Relaxed structures from a DFT study of the reaction H* + H* → H2(g) (recombinative desorption) at neighbouring atoms of two dimers in one row (Si-H and Si-H) on H-covered Si(001)-2×1, with one Sb atom just under the site

They can include metastable forms and reference structures, such as a clean host or a free molecule. Learned potentials proposed many of the starting structures, and made any amorphous part.

A slab (H48SbSi111, net moment 1 μB), relaxed in r2SCAN+rVV10 with the first 64 atoms held:
160
Lattice="15.3748 0 0 0 15.3748 0 0 0 22.5" pbc="T T F"
H 1.922 0.789 6
H 5.766 0.789 6
H 9.609 0.789 6
H 13.453 0.789 6
H 1.922 3.055 6
H 5.766 3.055 6
H 9.609 3.055 6
H 13.453 3.055 6
H 1.922 4.633 6
H 5.766 4.633 6
H 9.609 4.633 6
H 13.453 4.633 6
H 1.922 6.899 6
H 5.766 6.899 6
H 9.609 6.899 6
H 13.453 6.899 6
H 1.922 8.476 6
H 5.766 8.476 6
H 9.609 8.476 6
H 13.453 8.476 6
H 1.922 10.742 6
H 5.766 10.742 6
H 9.609 10.742 6
H 13.453 10.742 6
H 1.922 12.32 6
H 5.766 12.32 6
H 9.609 12.32 6
H 13.453 12.32 6
H 1.922 14.586 6
H 5.766 14.586 6
H 9.609 14.586 6
H 13.453 14.586 6
Si 1.922 1.922 6.968
Si 5.766 1.922 6.968
Si 9.609 1.922 6.968
Si 13.453 1.922 6.968
Si 1.922 5.766 6.968
Si 5.766 5.766 6.968
Si 9.609 5.766 6.968
Si 13.453 5.766 6.968
Si 1.922 9.609 6.968
Si 5.766 9.609 6.968
Si 9.609 9.609 6.968
Si 13.453 9.609 6.968
Si 1.922 13.453 6.968
Si 5.766 13.453 6.968
Si 9.609 13.453 6.968
Si 13.453 13.453 6.968
Si 0 1.922 8.327
Si 3.844 1.922 8.327
Si 7.687 1.922 8.327
Si 11.531 1.922 8.327
Si 0 5.766 8.327
Si 3.844 5.766 8.327
Si 7.687 5.766 8.327
Si 11.531 5.766 8.327
Si 0 9.609 8.327
Si 3.844 9.609 8.327
Si 7.687 9.609 8.327
Si 11.531 9.609 8.327
Si 0 13.453 8.327
Si 3.844 13.453 8.327
Si 7.687 13.453 8.327
Si 11.531 13.453 8.327
Si 3.887 0.002 9.686
Si 7.663 0.002 9.688
Si 11.571 -0.001 9.682
Si 3.861 3.837 9.674
Si 7.658 3.848 9.688
Si 11.55 3.848 9.695
Si 15.334 3.842 9.68
Si 3.862 7.694 9.676
Si 7.658 7.683 9.688
Si 11.551 7.683 9.695
Si 15.334 7.689 9.68
Si 3.889 11.53 9.686
Si 7.664 11.53 9.688
Si 11.572 11.532 9.681
Si 15.355 11.533 9.678
Si 15.354 15.373 9.677
Si 1.931 -0.001 10.956
Si 9.621 0.001 10.961
Si 1.911 3.839 10.954
Si 9.598 3.852 10.995
Si 1.911 7.692 10.954
Si 9.598 7.681 10.994
Si 1.934 11.532 10.955
Si 9.622 11.531 10.961
Si 5.776 0.003 11.134
Si 5.75 3.821 11.095
Si 13.449 3.845 11.124
Si 5.75 7.709 11.097
Si 13.448 7.686 11.124
Si 5.778 11.528 11.135
Si 13.47 11.539 11.11
Si 13.469 15.367 11.111
Si 1.932 1.919 12.272
Si 9.636 1.918 12.286
Si 1.873 5.765 12.259
Si 9.626 5.767 12.344
Si 1.934 9.612 12.272
Si 9.637 9.614 12.286
Si 1.935 13.453 12.272
Si 9.625 13.453 12.276
Si 5.605 5.763 12.4
Si 5.783 1.928 12.542
Si 13.477 1.909 12.504
Si 13.438 5.766 12.525
Si 5.784 9.602 12.544
Si 13.477 9.623 12.504
Si 5.779 13.452 12.531
Si 13.469 13.454 12.517
Si 3.671 5.765 13.742
Si 0.119 1.916 13.76
Si 3.742 1.923 13.769
Si 7.834 1.882 13.781
Si 11.467 1.902 13.757
Si 0.083 5.765 13.77
Si 11.446 5.767 13.827
Si 0.119 9.615 13.759
Si 3.743 9.609 13.77
Si 7.835 9.65 13.783
Si 11.468 9.632 13.757
Si 0.121 13.453 13.762
Si 3.746 13.453 13.768
Si 7.811 13.453 13.766
Si 11.446 13.454 13.762
Sb 7.662 5.767 14.072
Si 3.134 -0.001 14.987
Si 0.705 3.841 14.981
Si 3.113 3.844 14.978
Si 10.941 3.79 15.03
Si 0.706 7.69 14.981
Si 3.115 7.686 14.978
Si 10.945 7.744 15.031
Si 0.726 11.532 14.984
Si 3.134 11.532 14.988
Si 10.84 11.538 14.984
Si 8.436 11.557 14.99
Si 0.726 15.373 14.984
Si 8.437 15.35 14.988
Si 10.841 15.369 14.984
Si 8.59 3.587 15.177
Si 8.594 7.945 15.179
H 0.188 -0.001 16.377
H 3.668 0.002 16.382
H 0.171 3.833 16.376
H 11.543 3.784 16.396
H 3.658 3.873 16.368
H 0.172 7.697 16.375
H 3.659 7.657 16.368
H 11.551 7.748 16.395
H 0.188 11.53 16.377
H 3.668 11.53 16.382
H 7.895 11.544 16.381
H 11.382 11.536 16.376
H 7.897 15.363 16.381
H 11.382 15.372 16.376
H 8.054 3.576 16.567
H 8.06 7.963 16.57

A slab (H46SbSi111, net moment 1 μB), relaxed in r2SCAN+rVV10 with the first 64 atoms held:
158
Lattice="15.3748 0 0 0 15.3748 0 0 0 22.5" pbc="T T F"
H 1.922 0.789 6
H 5.766 0.789 6
H 9.609 0.789 6
H 13.453 0.789 6
H 1.922 3.055 6
H 5.766 3.055 6
H 9.609 3.055 6
H 13.453 3.055 6
H 1.922 4.633 6
H 5.766 4.633 6
H 9.609 4.633 6
H 13.453 4.633 6
H 1.922 6.899 6
H 5.766 6.899 6
H 9.609 6.899 6
H 13.453 6.899 6
H 1.922 8.476 6
H 5.766 8.476 6
H 9.609 8.476 6
H 13.453 8.476 6
H 1.922 10.742 6
H 5.766 10.742 6
H 9.609 10.742 6
H 13.453 10.742 6
H 1.922 12.32 6
H 5.766 12.32 6
H 9.609 12.32 6
H 13.453 12.32 6
H 1.922 14.586 6
H 5.766 14.586 6
H 9.609 14.586 6
H 13.453 14.586 6
Si 1.922 1.922 6.968
Si 5.766 1.922 6.968
Si 9.609 1.922 6.968
Si 13.453 1.922 6.968
Si 1.922 5.766 6.968
Si 5.766 5.766 6.968
Si 9.609 5.766 6.968
Si 13.453 5.766 6.968
Si 1.922 9.609 6.968
Si 5.766 9.609 6.968
Si 9.609 9.609 6.968
Si 13.453 9.609 6.968
Si 1.922 13.453 6.968
Si 5.766 13.453 6.968
Si 9.609 13.453 6.968
Si 13.453 13.453 6.968
Si 0 1.922 8.327
Si 3.844 1.922 8.327
Si 7.687 1.922 8.327
Si 11.531 1.922 8.327
Si 0 5.766 8.327
Si 3.844 5.766 8.327
Si 7.687 5.766 8.327
Si 11.531 5.766 8.327
Si 0 9.609 8.327
Si 3.844 9.609 8.327
Si 7.687 9.609 8.327
Si 11.531 9.609 8.327
Si 0 13.453 8.327
Si 3.844 13.453 8.327
Si 7.687 13.453 8.327
Si 11.531 13.453 8.327
Si 3.879 0.001 9.685
Si 7.658 0.001 9.686
Si 11.568 0 9.68
Si 15.346 0 9.681
Si 3.863 3.841 9.68
Si 7.654 3.846 9.683
Si 11.567 3.842 9.682
Si 15.334 3.844 9.683
Si 3.865 7.691 9.679
Si 7.656 7.685 9.688
Si 11.565 7.689 9.682
Si 15.335 7.688 9.683
Si 3.885 11.528 9.691
Si 7.659 11.53 9.689
Si 11.562 11.531 9.686
Si 15.344 11.531 9.684
Si 1.911 3.841 10.959
Si 9.61 3.83 10.956
Si 1.913 7.692 10.958
Si 9.614 7.71 10.961
Si 1.925 11.529 10.957
Si 9.611 11.521 10.968
Si 1.924 15.372 10.958
Si 9.616 15.373 10.955
Si 5.756 3.82 11.113
Si 13.448 3.849 11.133
Si 5.753 7.718 11.117
Si 13.45 7.691 11.13
Si 5.776 11.517 11.141
Si 13.455 11.53 11.123
Si 5.768 15.372 11.128
Si 13.459 15.371 11.118
Si 9.695 5.767 12.236
Si 1.921 1.919 12.274
Si 9.622 1.916 12.277
Si 1.882 5.767 12.268
Si 1.925 9.611 12.278
Si 9.603 9.615 12.309
Si 9.616 13.45 12.272
Si 1.925 13.451 12.274
Si 5.762 1.917 12.539
Si 13.46 1.916 12.517
Si 5.626 5.767 12.454
Si 13.435 5.773 12.541
Si 13.446 9.613 12.53
Si 5.767 13.449 12.528
Si 13.457 13.453 12.521
Si 5.799 9.605 12.571
Si 0.108 1.917 13.766
Si 3.728 1.919 13.774
Si 7.806 1.887 13.764
Si 11.44 1.911 13.764
Si 0.087 5.769 13.777
Si 3.672 5.769 13.775
Si 11.417 5.804 13.81
Si 7.826 9.529 13.84
Si 0.105 9.612 13.763
Si 3.74 9.608 13.77
Si 11.427 9.596 13.781
Si 3.736 13.449 13.769
Si 7.796 13.448 13.761
Si 0.111 13.451 13.764
Si 11.431 13.451 13.762
Sb 7.766 5.891 13.917
Si 8.43 11.52 14.912
Si 0.699 3.841 14.988
Si 3.107 3.837 14.993
Si 10.869 3.833 14.993
Si 0.701 7.694 14.992
Si 3.109 7.699 14.997
Si 10.755 7.722 15.041
Si 0.717 11.53 14.986
Si 3.126 11.528 14.99
Si 10.824 11.532 14.98
Si 0.716 15.37 14.987
Si 3.124 15.369 14.991
Si 8.417 15.352 14.989
Si 10.825 15.367 14.986
Si 8.473 3.706 15.082
Si 8.342 7.882 15.513
H 11.485 7.696 16.347
H 3.659 0 16.384
H 11.36 -0.001 16.379
H 0.164 3.834 16.382
H 11.417 3.826 16.381
H 3.649 3.855 16.383
H 0.163 7.695 16.384
H 3.652 7.673 16.386
H 0.18 11.532 16.379
H 3.659 11.532 16.384
H 11.356 11.549 16.375
H 0.178 15.372 16.38
H 7.876 15.373 16.38
H 7.937 3.717 16.473

A slab (H50SbSi111, net moment 1 μB), relaxed in r2SCAN+rVV10 with the first 64 atoms held:
162
Lattice="15.3748 0 0 0 15.3748 0 0 0 22.5" pbc="T T F"
H 1.922 0.789 6
H 5.766 0.789 6
H 9.609 0.789 6
H 13.453 0.789 6
H 1.922 3.055 6
H 5.766 3.055 6
H 9.609 3.055 6
H 13.453 3.055 6
H 1.922 4.633 6
H 5.766 4.633 6
H 9.609 4.633 6
H 13.453 4.633 6
H 1.922 6.899 6
H 5.766 6.899 6
H 9.609 6.899 6
H 13.453 6.899 6
H 1.922 8.476 6
H 5.766 8.476 6
H 9.609 8.476 6
H 13.453 8.476 6
H 1.922 10.742 6
H 5.766 10.742 6
H 9.609 10.742 6
H 13.453 10.742 6
H 1.922 12.32 6
H 5.766 12.32 6
H 9.609 12.32 6
H 13.453 12.32 6
H 1.922 14.586 6
H 5.766 14.586 6
H 9.609 14.586 6
H 13.453 14.586 6
Si 1.922 1.922 6.968
Si 5.766 1.922 6.968
Si 9.609 1.922 6.968
Si 13.453 1.922 6.968
Si 1.922 5.766 6.968
Si 5.766 5.766 6.968
Si 9.609 5.766 6.968
Si 13.453 5.766 6.968
Si 1.922 9.609 6.968
Si 5.766 9.609 6.968
Si 9.609 9.609 6.968
Si 13.453 9.609 6.968
Si 1.922 13.453 6.968
Si 5.766 13.453 6.968
Si 9.609 13.453 6.968
Si 13.453 13.453 6.968
Si 0 1.922 8.327
Si 3.844 1.922 8.327
Si 7.687 1.922 8.327
Si 11.531 1.922 8.327
Si 0 5.766 8.327
Si 3.844 5.766 8.327
Si 7.687 5.766 8.327
Si 11.531 5.766 8.327
Si 0 9.609 8.327
Si 3.844 9.609 8.327
Si 7.687 9.609 8.327
Si 11.531 9.609 8.327
Si 0 13.453 8.327
Si 3.844 13.453 8.327
Si 7.687 13.453 8.327
Si 11.531 13.453 8.327
Si 3.887 0.002 9.686
Si 7.663 0.002 9.688
Si 11.571 0 9.682
Si 3.861 3.837 9.674
Si 7.658 3.847 9.687
Si 11.551 3.848 9.694
Si 15.334 3.842 9.68
Si 3.862 7.694 9.676
Si 7.658 7.683 9.688
Si 11.55 7.683 9.695
Si 15.334 7.689 9.68
Si 3.889 11.53 9.686
Si 7.664 11.529 9.688
Si 11.572 11.532 9.682
Si 15.355 11.533 9.678
Si 15.354 15.373 9.677
Si 1.931 -0.001 10.956
Si 9.621 0.001 10.961
Si 1.911 3.839 10.954
Si 9.598 3.851 10.994
Si 1.911 7.692 10.954
Si 9.598 7.681 10.995
Si 1.933 11.532 10.956
Si 9.622 11.53 10.961
Si 5.776 0.003 11.134
Si 5.75 3.821 11.095
Si 13.449 3.845 11.124
Si 5.751 7.709 11.097
Si 13.448 7.686 11.124
Si 5.778 11.528 11.135
Si 13.469 11.539 11.111
Si 13.469 15.367 11.11
Si 1.932 1.919 12.272
Si 9.636 1.918 12.286
Si 1.873 5.765 12.259
Si 9.627 5.766 12.343
Si 1.934 9.612 12.272
Si 9.637 9.614 12.288
Si 1.935 13.453 12.273
Si 9.624 13.453 12.274
Si 5.605 5.763 12.399
Si 5.783 1.928 12.542
Si 13.477 1.909 12.504
Si 13.437 5.766 12.526
Si 5.784 9.602 12.544
Si 13.476 9.622 12.505
Si 5.779 13.452 12.531
Si 13.469 13.454 12.517
Si 3.671 5.765 13.742
Si 0.119 1.916 13.76
Si 3.742 1.922 13.769
Si 7.834 1.881 13.781
Si 11.467 1.901 13.757
Si 0.083 5.765 13.77
Si 11.445 5.767 13.827
Si 0.119 9.615 13.759
Si 3.743 9.609 13.771
Si 11.467 9.632 13.76
Si 7.835 9.651 13.784
Si 0.12 13.453 13.762
Si 3.746 13.453 13.768
Si 7.812 13.452 13.766
Si 11.445 13.454 13.759
Sb 7.662 5.764 14.068
Si 3.134 -0.001 14.987
Si 0.705 3.841 14.981
Si 3.113 3.844 14.978
Si 10.941 3.79 15.03
Si 0.706 7.69 14.981
Si 3.115 7.686 14.978
Si 10.943 7.743 15.033
Si 0.725 11.532 14.984
Si 3.133 11.532 14.988
Si 10.842 11.54 14.985
Si 8.437 11.557 14.992
Si 8.437 15.349 14.988
Si 0.726 15.373 14.984
Si 10.841 15.369 14.983
Si 8.59 3.586 15.177
Si 8.591 7.941 15.175
H 0.188 -0.001 16.377
H 3.668 0.002 16.382
H 0.171 3.833 16.376
H 11.543 3.784 16.395
H 3.658 3.873 16.368
H 0.172 7.697 16.376
H 3.659 7.657 16.369
H 11.549 7.743 16.397
H 0.188 11.53 16.377
H 3.668 11.53 16.382
H 7.893 11.547 16.382
H 11.39 11.546 16.373
H 7.897 15.363 16.38
H 11.382 15.37 16.375
H 8.054 3.577 16.567
H 8.049 7.951 16.564
H 9.586 9.48 18.154
H 10.045 9.981 18.453

A slab (H48SbSi111, net moment 1 μB), relaxed in r2SCAN+rVV10 with the first 64 atoms held:
160
Lattice="15.3748 0 0 0 15.3748 0 0 0 22.5" pbc="T T F"
H 1.922 0.789 6
H 5.766 0.789 6
H 9.609 0.789 6
H 13.453 0.789 6
H 1.922 3.055 6
H 5.766 3.055 6
H 9.609 3.055 6
H 13.453 3.055 6
H 1.922 4.633 6
H 5.766 4.633 6
H 9.609 4.633 6
H 13.453 4.633 6
H 1.922 6.899 6
H 5.766 6.899 6
H 9.609 6.899 6
H 13.453 6.899 6
H 1.922 8.476 6
H 5.766 8.476 6
H 9.609 8.476 6
H 13.453 8.476 6
H 1.922 10.742 6
H 5.766 10.742 6
H 9.609 10.742 6
H 13.453 10.742 6
H 1.922 12.32 6
H 5.766 12.32 6
H 9.609 12.32 6
H 13.453 12.32 6
H 1.922 14.586 6
H 5.766 14.586 6
H 9.609 14.586 6
H 13.453 14.586 6
Si 1.922 1.922 6.968
Si 5.766 1.922 6.968
Si 9.609 1.922 6.968
Si 13.453 1.922 6.968
Si 1.922 5.766 6.968
Si 5.766 5.766 6.968
Si 9.609 5.766 6.968
Si 13.453 5.766 6.968
Si 1.922 9.609 6.968
Si 5.766 9.609 6.968
Si 9.609 9.609 6.968
Si 13.453 9.609 6.968
Si 1.922 13.453 6.968
Si 5.766 13.453 6.968
Si 9.609 13.453 6.968
Si 13.453 13.453 6.968
Si 0 1.922 8.327
Si 3.844 1.922 8.327
Si 7.687 1.922 8.327
Si 11.531 1.922 8.327
Si 0 5.766 8.327
Si 3.844 5.766 8.327
Si 7.687 5.766 8.327
Si 11.531 5.766 8.327
Si 0 9.609 8.327
Si 3.844 9.609 8.327
Si 7.687 9.609 8.327
Si 11.531 9.609 8.327
Si 0 13.453 8.327
Si 3.844 13.453 8.327
Si 7.687 13.453 8.327
Si 11.531 13.453 8.327
Si 3.879 0.001 9.685
Si 7.658 0.001 9.685
Si 11.568 0 9.68
Si 15.346 0 9.681
Si 3.863 3.841 9.679
Si 7.654 3.846 9.683
Si 11.567 3.842 9.681
Si 15.334 3.844 9.683
Si 3.865 7.691 9.68
Si 7.656 7.685 9.688
Si 11.566 7.69 9.682
Si 15.335 7.688 9.684
Si 3.885 11.528 9.691
Si 7.66 11.53 9.689
Si 11.562 11.531 9.686
Si 15.344 11.531 9.684
Si 9.616 -0.001 10.955
Si 1.911 3.841 10.959
Si 9.611 3.83 10.955
Si 1.913 7.692 10.958
Si 9.614 7.711 10.962
Si 1.925 11.529 10.957
Si 9.611 11.521 10.968
Si 1.924 15.372 10.958
Si 5.756 3.82 11.113
Si 13.448 3.849 11.133
Si 5.753 7.719 11.117
Si 13.45 7.691 11.131
Si 5.776 11.517 11.141
Si 13.455 11.529 11.123
Si 5.768 15.372 11.128
Si 13.459 15.371 11.118
Si 9.696 5.767 12.234
Si 1.92 1.919 12.274
Si 9.622 1.916 12.277
Si 1.882 5.767 12.268
Si 1.925 9.611 12.278
Si 9.605 9.616 12.31
Si 1.925 13.451 12.274
Si 9.616 13.45 12.271
Si 5.761 1.917 12.539
Si 13.46 1.916 12.517
Si 5.625 5.766 12.453
Si 13.434 5.773 12.541
Si 13.446 9.613 12.53
Si 5.766 13.449 12.528
Si 13.458 13.454 12.52
Si 5.799 9.605 12.572
Si 0.108 1.917 13.766
Si 3.728 1.919 13.774
Si 7.806 1.886 13.764
Si 11.44 1.911 13.765
Si 0.087 5.769 13.777
Si 3.672 5.768 13.776
Si 11.416 5.805 13.81
Si 7.827 9.529 13.841
Si 0.105 9.612 13.764
Si 3.74 9.608 13.771
Si 11.428 9.596 13.784
Si 3.736 13.449 13.769
Si 7.797 13.448 13.76
Si 0.111 13.451 13.764
Si 11.431 13.451 13.76
Sb 7.766 5.888 13.913
Si 8.432 11.521 14.913
Si 0.699 3.841 14.989
Si 3.107 3.837 14.993
Si 10.869 3.833 14.993
Si 0.702 7.694 14.992
Si 3.109 7.698 14.997
Si 10.754 7.722 15.043
Si 0.717 11.53 14.987
Si 3.126 11.529 14.991
Si 10.827 11.534 14.98
Si 0.716 15.37 14.987
Si 3.124 15.369 14.991
Si 8.418 15.352 14.988
Si 10.826 15.367 14.985
Si 8.473 3.706 15.082
Si 8.34 7.877 15.508
H 11.482 7.693 16.349
H 3.659 0 16.384
H 0.164 3.834 16.382
H 11.416 3.827 16.382
H 3.649 3.855 16.383
H 0.163 7.695 16.384
H 3.652 7.673 16.386
H 0.18 11.533 16.379
H 3.659 11.533 16.385
H 11.363 11.559 16.372
H 0.179 15.372 16.38
H 7.877 15.373 16.379
H 11.36 15.371 16.379
H 7.935 3.72 16.472
H 9.415 9.535 18.047
H 9.893 10.008 18.363
